Relaxed structures: Au(001) on YF3(001) (β-YF3 structure)

The metal film is strained to fit the substrate, and the learned potential PET-MAD placed it. DFT then relaxed the substrate's upper half and the film's two nearest planes, with the rest of the film rigid.

The strained film alone (40 Au atoms), relaxed in r2SCAN+rVV10:
40
Lattice="6.3644 0 0 0 13.6768 0 0 0 27.6126" pbc="T T F"
Au 1.636 1.105 16.024
Au 4.67 1.106 16.029
Au 1.639 3.839 16.025
Au 4.67 3.84 16.028
Au 1.642 6.577 16.024
Au 4.667 6.576 16.029
Au 1.64 9.31 16.023
Au 4.67 9.31 16.029
Au 1.607 12.046 16.032
Au 4.694 12.046 16.03
Au 6.332 2.475 17.926
Au 6.335 5.209 17.922
Au 6.332 7.94 17.924
Au 6.331 10.674 17.934
Au 6.33 13.418 17.935
Au 3.147 2.472 18.014
Au 3.149 5.208 18.016
Au 3.147 7.946 18.015
Au 3.148 10.684 18.008
Au 3.148 13.411 18.007
Au 1.553 1.107 19.946
Au 4.735 1.107 19.946
Au 1.553 3.843 19.946
Au 4.735 3.843 19.946
Au 1.553 6.578 19.946
Au 4.735 6.578 19.946
Au 1.553 9.313 19.946
Au 4.735 9.313 19.946
Au 1.553 12.049 19.946
Au 4.735 12.049 19.946
Au 3.144 2.475 21.996
Au 6.326 2.475 21.996
Au 3.144 5.21 21.996
Au 6.326 5.21 21.996
Au 3.144 7.946 21.996
Au 6.326 7.946 21.996
Au 3.144 10.681 21.996
Au 6.326 10.681 21.996
Au 3.144 13.416 21.996
Au 6.326 13.416 21.996

The substrate's slab alone (48 F and 16 Y atoms), relaxed in r2SCAN+rVV10:
64
Lattice="6.3644 0 0 0 13.6768 0 0 0 27.6126" pbc="T T F"
F 2.522 0.232 5.5
F 2.521 3.185 5.501
F 2.522 7.071 5.5
F 2.521 10.023 5.501
F 0.271 5.128 6.167
F 0.271 11.967 6.167
Y 3.981 1.709 6.3
Y 3.981 8.547 6.3
Y 2.377 5.128 6.665
Y 2.377 11.966 6.665
F 6.081 1.709 6.825
F 6.081 8.548 6.825
F 4.338 3.858 6.897
F 4.338 6.398 6.897
F 4.338 10.697 6.897
F 4.338 13.237 6.897
F 1.156 3.779 8.04
F 1.156 6.478 8.039
F 1.156 10.618 8.04
F 1.156 13.316 8.039
F 3.018 1.71 8.199
Y 5.627 5.129 8.245
F 3.018 8.548 8.199
Y 5.627 11.967 8.245
Y 0.832 1.71 8.853
Y 0.832 8.548 8.853
F 3.321 5.129 8.955
F 3.321 11.967 8.955
F 5.308 0.432 9.094
F 5.308 2.987 9.094
F 5.308 7.271 9.094
F 5.308 9.825 9.094
F 2.146 0.429 10.251
F 2.146 2.99 10.251
F 2.146 7.268 10.251
F 2.146 9.828 10.251
F 0.238 5.129 10.382
F 0.238 11.968 10.382
Y 3.988 1.71 10.508
Y 3.988 8.548 10.508
F 6.201 1.709 11.141
Y 2.464 5.129 11.101
F 6.201 8.548 11.141
Y 2.464 11.967 11.101
F 4.366 3.786 11.297
F 4.366 6.471 11.297
F 4.366 10.625 11.297
F 4.366 13.31 11.297
F 2.905 1.709 12.525
F 1.178 3.856 12.462
F 1.178 6.401 12.461
F 2.905 8.548 12.525
F 1.178 10.694 12.462
F 1.178 13.24 12.461
Y 5.582 5.128 12.679
Y 5.582 11.967 12.679
Y 0.797 1.709 13.042
Y 0.797 8.548 13.042
F 3.479 5.129 13.181
F 3.479 11.967 13.181
F 5.708 0.233 13.842
F 5.707 3.186 13.842
F 5.708 7.071 13.842
F 5.707 10.024 13.842

The strained film alone (40 Au atoms), relaxed in r2SCAN+rVV10:
40
Lattice="6.3644 0 0 0 13.6768 0 0 0 27.6126" pbc="T T F"
Au 1.567 1.099 16.051
Au 4.749 1.099 16.051
Au 1.567 3.834 16.051
Au 4.749 3.834 16.051
Au 1.567 6.569 16.051
Au 4.749 6.569 16.051
Au 1.567 9.305 16.051
Au 4.749 9.305 16.051
Au 1.567 12.04 16.051
Au 4.749 12.04 16.051
Au 3.159 2.468 17.997
Au 6.342 2.468 17.997
Au 3.16 5.203 17.997
Au 6.342 5.203 17.997
Au 3.16 7.939 17.997
Au 6.342 7.939 17.997
Au 3.16 10.674 17.997
Au 6.342 10.674 17.997
Au 3.16 13.409 17.997
Au 6.342 13.409 17.997
Au 1.573 1.106 19.97
Au 4.755 1.106 19.97
Au 1.573 3.841 19.97
Au 4.755 3.841 19.97
Au 1.573 6.576 19.97
Au 4.755 6.576 19.97
Au 1.573 9.312 19.97
Au 4.755 9.312 19.97
Au 1.573 12.047 19.97
Au 4.755 12.047 19.97
Au 3.164 2.473 22.02
Au 6.347 2.473 22.02
Au 3.164 5.209 22.02
Au 6.347 5.209 22.02
Au 3.164 7.944 22.02
Au 6.347 7.944 22.02
Au 3.164 10.679 22.02
Au 6.347 10.679 22.02
Au 3.164 13.415 22.02
Au 6.347 13.415 22.02
